Relaxed structures from a DFT study of an O vacancy near the interface of orthorhombic Hf0.5Zr0.5O2(100) on amorphous SiO2

They can include metastable forms and reference structures, such as a clean host or a free molecule. Learned potentials proposed many of the starting structures, and made any amorphous part.

A periodic cell (Hf50O347Si74Zr50, charge +2), relaxed in HSE06:
521
Lattice="11.3553 11.343 0 -11.2586 11.343 0 0 0 25.8547" pbc="T T T"
O -1.614 7.963 0.007
O -0.107 10.246 0.049
O -1.565 19.324 0.022
O -0.051 21.597 0.075
O 2.884 5.996 0.151
O -6.347 7.646 0.237
O 4.962 7.647 0.236
O -4.513 12.406 0.179
O 6.801 12.397 0.18
O 2.931 17.337 0.155
O 0.353 6.767 0.315
O -4.033 8.841 0.261
O 7.273 8.845 0.263
O -1.944 13.232 0.291
O 9.366 13.212 0.288
O 0.395 18.119 0.322
O -8.849 10.919 0.395
O 2.452 10.91 0.374
O -6.356 15.475 0.413
O 4.955 15.467 0.417
Zr -2.141 15.464 0.947
Hf 1.144 16.307 0.938
Zr -2.184 4.105 0.958
Hf 1.104 4.966 0.958
Hf -7.746 9.278 1.046
Hf 3.559 9.277 1.034
Zr -8.841 13.17 0.966
Zr 2.468 13.165 0.951
Zr -0.015 8.581 1.19
Zr 0.037 19.927 1.211
Zr 4.645 5.84 1.291
Zr -4.477 10.687 1.28
Zr 6.838 10.683 1.284
Zr 4.699 17.177 1.29
Hf -3.078 7.385 1.396
Hf -0.794 11.937 1.428
Hf -5.342 14.121 1.363
Hf 5.975 14.114 1.366
Hf -3.029 18.737 1.403
Hf 10.512 11.938 1.456
O -2.517 10.744 1.752
O 8.794 10.743 1.77
O -7.018 12.965 1.81
O 4.298 12.953 1.788
O -0.345 15.059 1.846
O -0.393 3.707 1.87
O -4.716 6.195 1.877
O 1.859 8.452 1.883
O -4.671 17.549 1.878
O 1.91 19.805 1.899
O -5.992 10.1 2.414
O 5.321 10.09 2.409
O -3.571 14.673 2.432
O 2.071 14.748 2.445
O 7.743 14.662 2.443
O 0.926 1.09 2.498
O 2.018 3.397 2.465
O 0.977 12.434 2.457
O -2.419 5.602 2.603
O 3.197 5.582 2.649
O -1.404 7.925 2.555
O -2.371 16.954 2.591
O -1.355 19.271 2.567
O -7.15 7.921 2.661
O 4.155 7.916 2.659
O -0.276 10.223 2.682
O -4.778 12.368 2.742
O 3.265 16.933 2.661
O -0.229 21.57 2.719
O 6.532 12.363 2.762
O 0.703 6.153 2.946
O 0.761 17.503 2.943
O -3.823 8.69 2.958
O 7.49 8.693 2.968
O 3.014 10.751 3.034
O -5.966 15.389 3.011
O 5.35 15.379 3.013
O -1.509 1.626 3.131
O -8.297 10.761 3.077
O -1.462 12.972 3.1
Zr 0.259 2.842 3.631
Zr 2.417 7.326 3.602
Zr 4.638 11.85 3.607
Zr -6.662 11.86 3.621
Zr 0.309 14.194 3.604
Zr -4.202 16.462 3.643
Zr 2.471 18.672 3.612
Zr -4.249 5.111 3.651
Zr -2.046 9.696 3.703
Zr 9.265 9.691 3.731
Hf 3.428 4.078 4.015
Hf -1.006 6.298 4.018
Hf -5.661 8.597 3.957
Hf 5.648 8.597 3.954
Hf -10.054 10.885 4.011
Hf 1.254 10.884 3.969
Hf 8.004 13.149 4.036
Hf -3.302 13.157 4.002
Hf 3.483 15.422 4.011
Hf -0.95 17.645 4.011
O -5.463 6.54 4.484
O 5.839 6.542 4.483
O 1.259 8.796 4.503
O -3.204 11.106 4.522
O -7.75 13.335 4.505
O 3.57 13.337 4.473
O -0.907 15.592 4.52
O 1.314 20.144 4.523
O -0.949 4.242 4.559
O 8.119 11.104 4.553
O -1.731 8.095 5.047
O -6.242 10.346 5.035
O 5.075 10.349 5.029
O 0.567 12.63 5.022
O 0.513 1.29 5.099
O 2.757 5.818 5.114
O -3.952 14.903 5.054
O 7.366 14.9 5.073
O 2.816 17.161 5.122
O -1.674 19.438 5.057
O 1.682 3.554 5.245
O -2.826 5.821 5.236
O 1.737 14.898 5.231
O -2.786 17.173 5.221
O -7.349 8.083 5.27
O 3.958 8.085 5.266
O -0.591 10.383 5.253
O -5.07 12.639 5.324
O -0.533 21.722 5.319
O 6.263 12.635 5.365
O 0.184 6.535 5.731
O -4.332 8.828 5.663
O 6.98 8.835 5.667
O 2.479 11.098 5.709
O -2.079 13.379 5.743
O -6.558 15.617 5.714
O 4.751 15.611 5.715
O 0.241 17.88 5.719
O -8.842 11.1 5.76
O 9.236 13.36 5.796
Zr 0.073 8.641 6.244
Zr -2.188 4.076 6.302
Zr 4.58 6.348 6.261
Zr -4.452 10.891 6.264
Zr 6.87 10.884 6.293
Zr -8.945 13.148 6.299
Zr 2.363 13.147 6.268
Zr -2.14 15.429 6.277
Zr 4.635 17.689 6.271
Zr 0.141 19.967 6.279
Hf -3.192 7.431 6.576
Hf -7.668 9.677 6.617
Hf 3.658 9.691 6.594
Hf -0.886 11.983 6.583
Hf -5.375 14.224 6.636
Hf 1.425 16.487 6.649
Hf -3.135 18.782 6.576
Hf 1.361 5.139 6.651
Hf 10.427 11.966 6.656
Hf 5.914 14.228 6.658
O -4.871 6.24 7.122
O 1.92 8.573 7.123
O -4.841 17.623 7.131
O 1.984 19.883 7.137
O -0.365 3.991 7.239
O -2.628 10.858 7.154
O 8.689 10.853 7.216
O -7.121 13.126 7.217
O 4.186 13.109 7.195
O -0.309 15.354 7.168
O -1.419 7.972 7.629
O 5.404 10.247 7.647
O -5.912 10.252 7.647
O 0.873 12.495 7.583
O -1.369 19.318 7.633
O 0.836 1.146 7.732
O 3.151 5.663 7.676
O -3.62 14.8 7.709
O 7.683 14.777 7.733
O 3.208 17.009 7.694
O -0.271 10.23 7.8
O -2.49 17.052 7.829
O 1.999 3.396 7.915
O -2.522 5.686 7.865
O -7.02 7.985 7.872
O 4.257 8.006 7.881
O -4.725 12.513 7.949
O 2.042 14.75 7.934
O -0.204 21.577 7.899
O 6.571 12.51 8.007
O -3.789 8.596 8.309
O 7.517 8.584 8.333
O 0.816 17.641 8.341
O 0.766 6.287 8.363
O -8.261 10.823 8.403
O 3.063 10.843 8.355
O -1.478 13.113 8.405
O -5.967 15.325 8.403
O 5.311 15.313 8.428
O -1.526 1.793 8.49
Zr -4.361 5.222 8.911
Zr 2.484 7.485 8.852
Zr 9.244 9.719 8.899
Zr -2.096 9.779 8.852
Zr -6.493 11.957 8.927
Zr 4.772 11.99 8.941
Zr 0.228 14.242 8.927
Zr -4.307 16.606 8.906
Zr 2.573 18.78 8.869
Zr 0.196 2.859 8.959
Hf 1.21 10.859 9.117
Hf -1.055 17.751 9.143
Hf 3.487 4.051 9.25
Hf -1.115 6.489 9.159
Hf -5.593 8.711 9.285
Hf 5.697 8.701 9.288
Hf -10.089 10.868 9.267
Hf -3.317 13.301 9.315
Hf 3.483 15.385 9.338
Hf 7.95 13.289 9.354
O 1.211 8.813 9.643
O -5.567 6.625 9.7
O 5.651 6.609 9.714
O 1.319 20.151 9.678
O -0.943 15.715 9.804
O -3.025 11.304 9.944
O -0.765 4.442 9.982
O 8.362 11.305 10.005
O -7.684 13.293 9.993
O 3.594 13.317 10.004
O 0.688 12.588 10.093
O 2.745 5.822 10.188
O -1.742 8.21 10.208
O -6.126 10.474 10.242
O 5.131 10.468 10.226
O -1.642 19.468 10.206
O -0.61 10.443 10.324
O 2.8 17.172 10.253
O 0.555 1.252 10.414
O -2.84 5.963 10.412
O -3.947 15.089 10.388
O 7.401 15.063 10.422
O -2.851 17.354 10.402
O 1.701 3.492 10.51
O -0.522 21.664 10.465
O -7.395 8.2 10.551
O 3.865 8.193 10.615
O -5.052 12.825 10.59
O 1.667 14.892 10.615
O 6.252 12.813 10.65
O -4.289 8.97 10.947
O 6.997 8.971 10.938
O -0.013 6.683 10.991
O -6.632 15.652 11.042
O 4.734 15.659 11.046
O 0.075 17.88 11.001
O 2.232 10.865 11.113
O -2.112 13.598 11.119
O -2.109 2.264 11.21
O -8.937 10.93 11.155
Hf 1.152 5.205 11.414
Zr 0.081 8.766 11.424
Zr 4.526 17.754 11.445
Zr 0.21 19.887 11.41
Zr -2.238 4.302 11.536
Zr 4.418 6.384 11.47
Zr 2.212 12.912 11.507
Zr -8.929 12.956 11.511
Zr -2.2 15.677 11.483
Zr -4.543 10.995 11.648
Hf 9.833 11.73 11.617
Hf -1.276 11.814 11.645
Zr 6.602 10.965 11.71
Hf -3.083 7.579 11.823
Hf 1.319 16.585 11.845
Hf -3.035 18.98 11.863
Hf -5.255 14.413 12.045
O 6.368 6.373 12.138
Hf 5.948 14.407 12.137
O -4.906 6.377 12.17
O 1.72 8.339 12.32
Hf -7.887 9.517 12.319
Hf 3.258 9.53 12.327
O 1.887 19.653 12.309
O -0.301 4.112 12.539
O -0.396 15.362 12.504
O -2.839 11.145 12.565
O 8.296 11.095 12.6
O 0.316 12.866 12.589
O 2.468 5.889 12.799
O 3.051 17.209 12.823
O -1.409 19.992 12.775
O -1.444 8.235 12.858
O -0.377 10.384 12.932
O -2.497 5.81 13.011
O 3.418 12.296 13.008
O -7.719 12.429 13.008
O -2.423 17.268 12.99
O -6.101 10.446 13.072
O 5.089 10.377 13.116
O -5.103 12.647 13.099
O 6.016 12.614 13.14
O -6.666 7.766 13.178
O 10.824 10.99 13.211
O -3.683 15.207 13.172
O 7.51 15.173 13.242
O 1.96 3.26 13.325
O 4.537 7.542 13.269
O 1.93 14.674 13.263
Si 0.321 14.244 13.411
O -4.003 8.295 13.526
O 7.215 8.28 13.535
O -6.596 14.775 13.496
Si 6.085 7.168 13.587
Si -5.184 7.251 13.58
O 4.553 14.796 13.566
O 0.831 17.239 13.729
Si 4.747 11.839 13.821
Si -6.386 11.9 13.787
Si 0.468 3.776 13.919
Si -1.037 9.342 14.003
Si -0.96 21.015 14.013
Si -3.351 16.534 14.138
Si -3.483 5.172 14.166
O 2.7 9.783 14.242
O -8.534 9.931 14.161
Si 3.332 3.484 14.343
Si 2.291 17.532 14.303
Si 2.207 5.982 14.443
Si 3.195 14.911 14.393
O 0.753 5.204 14.613
O -4.803 6.042 14.63
O -4.712 17.321 14.614
O 0.35 20.315 14.643
O -0.232 2.564 14.652
O 0.22 8.753 14.805
O -0.221 14.036 14.861
O 3.264 4.938 15.045
O -2.171 9.646 15.111
Si 1.898 20.383 15.127
O 2.298 7.352 15.225
Si 1.782 8.899 15.21
O 9.17 9.715 15.169
O 2.921 16.302 15.158
O 2.49 18.868 15.151
O 4.731 12.016 15.437
O -6.404 12.051 15.409
O -2.58 4.996 15.489
O -8.28 13.746 15.488
O 2.885 13.754 15.478
O -2.472 16.354 15.47
O 0.318 0.326 15.994
O 0.409 11.65 15.983
Si -0.282 1.806 16.094
Si -0.177 13.133 16.203
O -1.867 7.394 16.443
Si -7.062 13.191 16.395
Si 4.098 13.197 16.39
O -1.709 18.741 16.41
O 9.514 13.037 16.477
Si -2.168 8.986 16.611
O -1.722 12.955 16.617
O -6.108 14.501 16.559
O 5.081 14.492 16.55
Si -2.043 20.321 16.626
O 1.693 9.515 16.721
Si -1.803 17.159 16.727
O 1.803 20.946 16.658
Si -1.94 5.816 16.757
O 0.513 2.738 17.15
O -0.534 5.109 17.123
O -0.411 16.409 17.077
Si 0.485 10.506 17.157
Si 0.581 21.88 17.161
O 0.627 14.016 17.287
O 7.511 14.43 17.35
O 7.798 9.139 17.439
O -3.591 9.178 17.407
O -0.934 9.723 17.374
O -3.703 14.44 17.396
O -0.803 21.046 17.399
Si 8.745 13.53 17.81
Si -5.166 14.944 17.797
Si 6.046 14.915 17.779
O -7.521 12.747 17.885
O 3.653 12.768 17.889
Si -2.497 13.53 17.907
Si -0.225 3.839 18.091
O -2.754 5.578 18.105
Si -0.122 15.188 18.119
O -2.609 16.967 18.095
O -5.132 16.521 18.176
O 6.078 16.488 18.182
O -10.459 11.369 18.514
O 0.766 11.353 18.508
O 8.207 12.256 18.621
O -1.554 3.086 18.657
O -3.071 12.281 18.729
O -1.455 14.469 18.724
Si -4.273 8.932 18.887
Si 7.092 8.921 18.911
Si -4.036 5.819 19.019
Si -3.887 17.177 19.026
O -5.666 14.104 19.08
O 5.572 14.06 19.059
O 5.476 9.038 19.187
O -5.878 9.087 19.197
O 0.694 4.278 19.317
O -4.052 7.393 19.274
O 7.354 7.399 19.343
O 0.782 15.685 19.331
Si -6.967 13.196 19.366
Si 4.249 13.187 19.359
O 1.287 6.848 19.67
O 1.351 18.253 19.699
O -3.53 9.951 19.892
O 7.781 9.993 19.904
O 0.613 9.337 19.995
Si 0.316 10.905 19.996
Si -2.789 11.372 20.027
Si 8.515 11.424 19.967
O 0.624 20.723 20.044
Si 0.371 22.297 19.99
O 10.078 11.23 20.138
O 4.689 11.858 20.134
O -1.234 11.142 20.236
O -6.523 11.883 20.164
O -3.869 5.079 20.436
Si 1.172 5.39 20.363
O 3.104 8.657 20.414
O -7.935 13.999 20.4
O 3.315 14.01 20.41
O -3.764 16.403 20.432
Si 1.24 16.79 20.38
Si 1.562 8.186 20.543
O -8.225 8.741 20.458
Si -6.621 8.808 20.633
Si 4.704 8.767 20.61
Si 1.597 19.587 20.582
O 2.637 5.07 20.928
O 2.701 16.459 20.949
O 1.088 11.719 21.138
O -10.258 11.766 21.163
O 8.04 12.293 21.217
O -6.163 15.708 21.243
O 5.128 15.672 21.247
O -3.297 12.194 21.293
Si 3.587 3.896 21.446
O 5.229 7.432 21.364
O -6.107 7.455 21.363
Si 3.608 15.246 21.45
O 0.192 5.484 21.654
O -6.234 9.943 21.725
O 5.058 9.923 21.691
Si -6.561 11.512 21.744
Si 4.732 11.491 21.714
Si -4.65 15.956 21.705
Si 6.627 15.958 21.72
O 0.244 16.871 21.66
O 1.037 7.918 22.058
O 1.084 19.303 22.096
O -4.017 14.59 22.262
O 7.281 14.61 22.294
O -7.991 11.762 22.392
O 3.331 11.755 22.418
Si -4.019 12.998 22.449
Si 7.296 13.011 22.419
O 5.813 12.386 22.513
Si -9.562 11.981 22.586
Si 1.753 11.959 22.573
O -5.515 12.409 22.584
Si 0.454 6.597 22.811
O -4.723 17.106 22.847
Si 0.494 17.973 22.827
O -4.809 5.773 22.85
Si -5.835 7.025 22.9
Si 5.497 7.007 22.902
O 3.37 3.649 23.04
O 3.388 15.004 23.042
O 1.393 2.111 23.186
O 1.432 13.433 23.163
O -0.894 6.729 23.686
O 4.121 6.665 23.664
O -10.068 10.909 23.703
O 1.234 10.888 23.683
O 4.147 18.028 23.663
O -0.86 18.105 23.691
O 1.632 6.218 23.836
O -5.123 8.217 23.758
O 6.194 8.209 23.76
O -3.163 12.74 23.802
O 8.131 12.726 23.785
O 1.662 17.575 23.855
Si 2.51 2.836 24.149
Si 2.535 14.169 24.135
Si 2.844 6.929 24.653
Si 2.881 18.281 24.665
O -7.948 13.074 24.998
O 3.348 13.072 24.982
O 2.684 8.456 25.16
O 2.725 19.806 25.179
Si -1.103 6.421 25.277
Si -5.412 8.672 25.259
Si 5.897 8.673 25.257
Si -10.159 11.089 25.287
Si 1.143 11.08 25.266
Si -3.323 13.244 25.297
Si 7.988 13.231 25.287
Si -1.063 17.785 25.279
O 1.874 3.567 25.512
O 1.903 14.904 25.495
O -0.575 16.139 25.534
O -0.613 4.779 25.551
O 5.223 10.094 25.645
O -6.084 10.094 25.65
O -3.812 14.744 25.66
O 7.503 14.731 25.661
O 0.597 1.208 25.821
O -2.65 5.877 25.84
O 0.642 12.544 25.791
O -2.609 17.239 25.835
